Relaxed structures from a DFT study of an O vacancy near the interface of amorphous Al2O3 on amorphous In3GaZn2O8

They can include metastable forms and reference structures, such as a clean host or a free molecule. Learned potentials proposed many of the starting structures, and made any amorphous part.

A reaction's end (Al52Ga10HIn30O157Zn20, charge +1), relaxed in HSE06:
270
Lattice="11 0 0 0 11 0 0 0 26.1985" pbc="T T T"
O 7.684 9.56 0.23
O 0.328 10.031 0.203
In 8.239 3.559 0.324
In 2.642 3.755 0.673
O 5.582 7.33 0.666
Zn 3.6 0.319 0.764
O 6.019 3.274 1.016
Ga 5.806 5.42 1.066
In 3.474 7.492 1.111
O 1.33 7.697 1.128
In 9.459 9.011 1.103
Zn 7.625 0.459 1.153
O 9.388 5.001 1.151
O 3.924 5.278 1.381
In 0.18 5.958 1.446
O 9.05 2.119 1.641
Zn 10.987 2.39 1.619
O 3.288 9.673 1.771
O 3.345 2.031 1.902
Zn 1.351 9.75 1.959
O 1.069 3.904 2.275
O 6.068 0.199 2.355
O 9.498 7.43 2.41
O 8.917 10.493 2.541
O 0.879 0.788 2.58
In 5.451 2.149 2.68
O 6.58 5.714 2.763
Zn 8.515 5.675 2.758
O 3.905 7.249 3.164
Zn 4.16 5.167 3.42
Ga 10.358 0.055 3.548
Ga 2.39 1.545 3.471
Zn 8.9 2.687 3.519
O 0.598 6.455 3.616
O 0.266 9.41 3.635
In 4.222 9.392 3.64
O 7.197 1.978 3.973
O 4.803 3.494 4.082
O 9.472 4.443 4.057
Ga 10.226 7.688 4.126
O 6.127 8.938 4.189
In 7.227 10.715 4.2
O 3.549 0.325 4.28
In 0.675 4.384 4.323
Zn 2.326 7.056 4.339
O 10.05 1.473 4.609
In 6.464 6.915 4.609
O 2.703 5.221 4.828
O 1.794 2.552 4.898
O 8.563 7.139 5
O 2.922 8.668 5.257
Zn 1.176 9.471 5.413
In 6.291 2.918 5.594
O 8.832 10.181 5.572
O 6.877 5.012 5.688
O 10.847 8.075 5.896
O 6.346 0.507 6.015
Zn 4.33 0.533 6.051
In 8.986 4.926 6.093
In 3.052 3.923 6.316
O 0.162 4.85 6.296
O 5.159 6.936 6.261
In 9.145 1.056 6.493
Zn 1.158 1.581 6.539
O 4.497 2.433 6.588
O 8.09 2.946 6.761
In 8.898 8.396 6.843
O 1.126 10.65 6.886
Zn 0.376 6.565 7.096
In 3.894 8.246 7.144
Zn 5.854 5.473 7.316
O 10.582 2.097 7.457
O 9.353 6.382 7.643
O 4.319 10.283 7.595
O 2.116 2.787 7.8
O 1.787 7.752 7.88
O 7.184 8.728 7.954
In 6.447 10.745 8.012
O 4.147 4.721 8.086
Ga 0.924 9.457 8.243
O 8.369 0.553 8.414
In 4.012 2.505 8.704
O 10.176 9.095 8.775
O 5.953 1.701 8.937
In 7.763 2.773 8.862
O 6.801 4.817 8.923
In 0.336 2.986 9.131
O 4.391 8.005 9.221
Zn 8.62 5.581 9.261
O 9.409 3.827 9.744
Zn 2.226 7.505 9.84
O 1.83 9.62 9.846
In 6.552 8.121 9.857
In 3.971 10.068 9.861
O 3.3 1.02 9.973
In 4.769 5.22 10.05
In 9.232 0.102 10.235
O 6.088 10.149 10.169
O 10.889 1.259 10.304
Ga 10.112 8.053 10.348
O 1.741 3.783 10.418
O 8.471 7.184 10.415
Zn 1.55 0.428 10.662
O 4.563 3.264 10.706
O 0.481 6.912 10.659
Zn 5.92 1.652 10.938
O 7.943 1.694 10.914
O 3.166 6.323 11.059
O 5.974 6.501 11.143
O 9.802 9.512 11.526
Ga 2.933 2.845 11.575
In 9.164 2.992 11.932
In 1.354 5.342 11.882
O 3.711 9.523 12.015
Zn 7.816 6.429 12.178
O 2.083 1.365 12.297
In 4.456 7.47 12.3
O 10.786 4.014 12.499
O 5.333 1.208 12.698
O 7.94 4.578 12.699
O 6.198 8.533 12.744
Zn 5.496 10.321 12.802
O 2.869 4.162 12.851
O 10.011 1.411 13.312
Ga 9.895 8.972 13.315
O 8.668 7.593 13.527
Ga 0.833 1.46 13.601
In 2.444 9.438 13.656
O 0.595 8.391 13.757
O 0.849 5.684 14.041
O 3.381 7.525 14.013
Ga 5.888 2.002 14.227
Al 10.941 4.223 14.227
O 5.632 3.85 14.279
Al 7.432 4.2 14.334
Zn 3.803 4.451 14.407
O 7.694 2.415 14.472
O 1.346 10.963 14.549
In 7.107 8.53 14.61
O 6.338 10.477 14.693
O 0.942 2.882 14.757
O 9.396 9.942 14.834
Al 0.72 7.104 14.977
In 9.146 1.089 15.223
O 9.492 4.445 15.243
O 7.271 5.663 15.418
O 3.052 9.385 15.727
O 4.029 5.776 15.918
O 10.181 7.266 15.89
Al 3.617 7.634 15.856
O 5.245 1.572 15.957
Al 8.949 5.986 16.028
O 5.607 7.679 15.955
O 1.903 6.892 16.234
Al 1.812 10.536 16.249
Al 6.145 0.069 16.316
O 3.007 3.536 16.288
Al 9.743 8.976 16.316
Al 5.737 5.863 16.427
Al 1.223 2.645 16.521
O 8.057 8.47 16.633
O 10.389 2.063 16.7
Al 2.368 5.204 16.709
O 7.828 0.411 16.797
O 2.059 1.145 16.875
O 0.278 9.733 16.921
Al 4.531 2.877 16.965
O 0.658 4.333 17.04
Al 9.766 3.632 17.302
O 5.707 4.197 17.257
O 5.486 9.854 17.41
Al 6.513 8.281 17.499
O 8.881 5.22 17.631
O 8.029 2.927 17.786
O 3.834 7.76 17.872
O 6.589 6.427 17.987
Al 7.243 4.48 18.13
O 2.573 10.274 18.225
Al 7.905 1.278 18.328
Al 4.061 9.414 18.335
O 4.179 2.049 18.46
O 2.532 5.318 18.462
Al 2.527 1.148 18.7
Al 0.817 9.638 18.653
O 1.418 2.591 18.789
Al 2.678 6.98 18.951
O 10.194 3.528 19.139
Al 1.073 4.391 19.059
O 6.451 0.667 19.155
O 1.305 8.029 19.169
O 10.126 9.121 19.249
O 6.788 8.571 19.254
O 9.306 0.93 19.355
O 0.754 0.228 19.537
Al 10.864 1.89 19.505
O 0.033 5.788 19.456
Al 7.185 6.845 19.701
O 7.454 4.773 19.888
Al 9.411 5.071 19.892
Al 10.633 7.472 19.897
Al 5.042 1.592 19.962
O 8.897 6.841 20.026
O 4.501 9.407 20.136
Al 9.457 10.393 20.228
Al 6.346 10.051 20.253
O 3.31 0.921 20.406
O 3.405 6.814 20.552
O 1.816 4.333 20.909
O 5.911 6.445 20.898
O 5.858 2.896 20.97
O 7.942 10.256 21.03
O 0.427 1.922 21.26
Al 6.11 4.691 21.32
Al 4.794 7.819 21.286
Al 0.933 0.209 21.407
O 5.543 0.421 21.371
Al 3.759 10.525 21.465
O 9.799 4.656 21.592
Al 2.91 5.527 21.643
O 0.103 7.464 21.615
O 2.047 9.842 21.553
O 10.383 10.438 21.709
O 6.123 8.85 21.974
Al 1.336 3.121 22.089
Al 6.482 1.739 22.265
O 4.332 4.636 22.262
Al 1.659 8.162 22.375
Al 0.061 5.767 22.465
O 3.586 8.272 22.589
Al 7.516 9.642 22.613
O 8.14 2.332 22.671
O 1.828 6.321 22.789
O 7.156 4.882 22.854
O 2.707 2.428 23.046
Al 8.807 4.108 22.953
O 0.572 4.067 23.326
O 3.938 10.928 23.271
O 0.965 0.387 23.442
Al 10.446 10.071 23.405
O 7.027 0.146 23.533
Al 4.112 3.402 23.514
O 8.923 8.962 23.451
O 5.555 2.379 23.674
O 9.719 5.95 23.691
Al 2.599 0.847 23.887
O 0.642 8.768 23.859
O 5.097 6.581 24.135
Al 8.458 1.467 24.215
Al 6.576 5.82 24.225
Al 4.143 7.996 24.212
Al 9.378 7.495 24.313
Al 5.391 10.885 24.305
O 9.782 0.335 24.559
O 9.318 3.42 24.59
H 7.572 7.307 24.795
O 5.399 9.185 24.789
Al 0.066 3.809 24.974
O 4.046 3.439 25.292
O 2.813 8.106 25.346
Al 0.477 0.589 25.372
O 2.285 0.617 25.564
O 7.418 1.812 25.611
Al 5.613 2.447 25.597
Al 1.004 8.402 25.624
O 6.865 5.038 25.732
O 5.054 0.771 25.768
O 10.242 7.718 25.796
O 0.354 2.29 25.874
Al 6.483 8.453 25.939
O 1.06 4.885 25.972

A reaction's end (Al52Ga10HIn30O157Zn20, charge +1), relaxed in HSE06:
270
Lattice="11 0 0 0 11 0 0 0 26.1985" pbc="T T T"
H 7.968 5.506 0.006
O 7.597 9.422 0.158
O 0.331 10.026 0.204
In 8.331 3.291 0.477
In 2.635 3.795 0.664
O 5.584 7.3 0.68
Zn 6.923 0.091 0.802
Zn 3.563 0.315 0.79
O 6.09 3.292 0.943
O 9.192 5.099 1.009
Ga 5.803 5.458 1.126
In 3.471 7.497 1.111
O 1.298 7.679 1.121
In 9.402 9.051 1.089
O 3.94 5.256 1.399
In 0.099 5.973 1.426
Zn 0.183 2.369 1.626
O 9.315 2.15 1.811
O 3.27 9.656 1.768
O 3.349 2.05 1.895
Zn 1.332 9.686 1.954
O 1.089 3.99 2.266
O 5.875 0.176 2.39
O 9.505 7.418 2.38
O 0.936 0.764 2.59
O 8.864 10.448 2.58
In 5.458 2.196 2.658
O 6.58 5.697 2.804
Zn 8.512 5.685 2.797
O 3.903 7.253 3.16
Ga 10.347 0.073 3.472
Ga 2.421 1.543 3.494
Zn 4.149 5.191 3.451
Zn 8.954 2.671 3.626
O 0.593 6.477 3.614
O 0.249 9.413 3.626
In 4.239 9.418 3.626
O 7.199 1.971 3.911
O 4.817 3.509 4.069
O 9.49 4.468 4.051
Ga 10.223 7.712 4.114
O 6.139 8.947 4.18
In 7.258 10.715 4.173
O 3.54 0.324 4.307
In 0.697 4.424 4.324
Zn 2.317 7.086 4.33
O 10.089 1.413 4.647
In 6.468 6.931 4.633
O 1.799 2.583 4.884
O 2.709 5.255 4.855
O 8.568 7.138 4.98
O 2.926 8.69 5.247
Zn 1.17 9.491 5.399
In 6.306 2.896 5.581
O 8.79 10.159 5.624
O 6.884 5.005 5.694
O 10.847 8.084 5.891
O 6.346 0.531 5.986
Zn 4.332 0.552 6.06
In 8.993 4.924 6.101
In 3.045 3.948 6.34
O 0.171 4.856 6.3
O 5.156 6.936 6.268
In 9.178 1.014 6.521
Zn 1.151 1.597 6.518
O 4.5 2.458 6.578
O 8.108 2.925 6.732
In 8.9 8.392 6.855
O 1.107 10.665 6.879
Zn 0.381 6.578 7.087
In 3.891 8.26 7.138
Zn 5.852 5.464 7.317
O 10.586 2.116 7.456
O 9.352 6.382 7.639
O 4.325 10.297 7.591
O 2.122 2.778 7.794
O 1.793 7.763 7.868
O 7.171 8.723 7.952
In 6.453 10.746 7.991
O 4.145 4.73 8.099
Ga 0.925 9.465 8.233
O 8.37 0.548 8.426
In 4.018 2.51 8.703
In 7.768 2.769 8.843
O 10.18 9.091 8.768
O 5.955 1.701 8.918
O 6.806 4.809 8.918
In 0.345 2.984 9.136
O 4.378 8.025 9.22
Zn 8.618 5.582 9.262
O 9.41 3.825 9.726
Zn 2.244 7.515 9.829
O 1.834 9.631 9.835
In 6.549 8.136 9.859
In 3.975 10.084 9.862
O 3.301 1.035 9.985
In 4.783 5.214 10.063
O 6.091 10.165 10.162
In 9.227 0.103 10.251
O 10.888 1.256 10.299
Ga 10.122 8.052 10.342
O 1.768 3.775 10.403
O 8.477 7.189 10.406
O 0.496 6.915 10.641
Zn 1.547 0.425 10.664
O 4.58 3.259 10.706
Zn 5.927 1.643 10.931
O 7.94 1.694 10.905
O 3.177 6.327 11.057
O 5.976 6.518 11.134
O 9.807 9.51 11.523
Ga 2.947 2.827 11.572
In 9.156 3.002 11.909
In 1.374 5.34 11.859
O 3.704 9.537 12.02
Zn 7.817 6.433 12.166
O 2.078 1.359 12.3
In 4.453 7.486 12.298
O 10.798 4.014 12.445
O 7.911 4.573 12.645
O 5.33 1.223 12.699
O 6.194 8.545 12.738
O 2.877 4.152 12.845
Zn 5.489 10.335 12.823
O 9.997 1.414 13.295
Ga 9.889 8.976 13.314
O 8.662 7.597 13.52
Ga 0.817 1.461 13.591
In 2.437 9.45 13.663
O 0.592 8.399 13.753
O 0.849 5.688 14.015
O 3.38 7.536 14.016
Ga 5.882 2.045 14.216
Al 10.922 4.236 14.171
O 5.651 3.888 14.278
Al 7.486 4.225 14.319
Zn 3.819 4.481 14.388
O 7.69 2.425 14.461
In 7.095 8.516 14.611
O 1.331 10.974 14.557
O 0.909 2.897 14.737
O 6.33 10.463 14.696
O 9.395 9.948 14.833
Al 0.712 7.102 14.962
O 9.423 4.496 15.08
In 9.125 1.092 15.21
O 7.255 5.702 15.395
O 3.029 9.388 15.739
O 5.233 1.581 15.941
O 4.02 5.777 15.922
O 10.172 7.268 15.876
Al 3.604 7.636 15.86
Al 8.945 5.979 15.984
O 5.591 7.686 15.965
O 1.888 6.883 16.227
Al 6.131 0.076 16.308
O 2.985 3.536 16.283
Al 9.734 8.977 16.314
Al 1.789 10.543 16.259
Al 5.734 5.864 16.415
Al 1.193 2.653 16.494
O 8.047 8.487 16.635
O 10.359 2.078 16.685
Al 2.351 5.199 16.706
O 7.811 0.422 16.796
O 2.025 1.158 16.883
O 0.26 9.738 16.937
Al 4.521 2.886 16.952
O 0.624 4.321 17.053
O 5.708 4.197 17.245
Al 9.756 3.6 17.393
O 5.473 9.864 17.413
Al 6.504 8.286 17.5
O 8.874 5.189 17.573
O 8.019 2.918 17.836
O 3.813 7.767 17.871
O 6.59 6.422 17.986
Al 7.238 4.484 18.128
O 2.556 10.289 18.233
Al 7.898 1.262 18.341
Al 4.043 9.423 18.329
O 4.176 2.06 18.452
O 2.512 5.315 18.459
Al 2.521 1.164 18.701
Al 0.801 9.64 18.671
O 1.399 2.584 18.825
Al 2.661 6.978 18.945
Al 1.07 4.384 19.086
O 6.441 0.66 19.165
O 10.178 3.517 19.195
O 1.292 8.026 19.178
O 6.77 8.564 19.258
O 10.115 9.111 19.267
O 9.3 0.921 19.37
O 0.018 5.776 19.481
O 0.735 0.21 19.585
Al 10.862 1.875 19.555
Al 7.178 6.838 19.702
O 7.452 4.779 19.892
Al 10.627 7.466 19.919
Al 5.041 1.602 19.959
Al 9.401 5.067 19.952
O 8.889 6.836 20.041
O 4.484 9.41 20.134
Al 9.462 10.386 20.248
Al 6.338 10.047 20.256
O 3.314 0.939 20.4
O 3.394 6.803 20.539
O 1.82 4.318 20.914
O 5.91 6.446 20.916
O 5.853 2.897 20.989
O 7.936 10.242 21.034
O 0.418 1.915 21.296
Al 6.104 4.693 21.346
Al 4.775 7.817 21.268
O 5.537 0.424 21.375
Al 3.757 10.548 21.448
Al 0.92 0.196 21.469
O 9.776 4.665 21.643
Al 2.893 5.529 21.644
O 0.095 7.464 21.642
O 2.067 9.837 21.571
O 10.373 10.414 21.741
O 6.096 8.854 21.964
Al 1.332 3.123 22.106
Al 6.475 1.728 22.274
O 4.329 4.656 22.267
Al 1.664 8.155 22.397
Al 0.021 5.79 22.533
O 3.589 8.186 22.609
Al 7.513 9.6 22.607
O 8.134 2.3 22.694
O 1.809 6.299 22.807
O 7.142 4.853 22.887
Al 8.796 4.093 23.007
O 2.727 2.46 23.055
O 0.542 4.053 23.341
O 3.938 10.931 23.262
O 0.986 0.423 23.436
O 8.907 8.905 23.438
Al 10.405 9.969 23.419
O 7.009 0.096 23.546
Al 4.132 3.434 23.526
O 5.566 2.384 23.696
O 9.678 5.913 23.77
Al 2.614 0.871 23.877
O 0.709 8.805 23.866
Al 8.471 1.412 24.217
Al 6.736 5.996 24.185
Al 4.115 7.871 24.231
O 5.111 6.464 24.275
Al 5.372 10.768 24.279
Al 9.087 7.417 24.417
O 9.791 0.279 24.549
O 9.289 3.346 24.643
O 5.351 9.091 24.771
Al 0.042 3.776 24.98
Al 0.498 0.554 25.339
O 4.056 3.395 25.315
O 2.785 8.015 25.353
O 2.321 0.603 25.551
O 7.426 1.698 25.642
Al 5.615 2.396 25.566
Al 0.964 8.372 25.615
Al 6.54 8.191 25.722
O 5.134 0.669 25.799
O 7.092 5.191 25.809
O 10.177 7.752 25.767
O 0.385 2.259 25.857
O 1.002 4.877 25.98
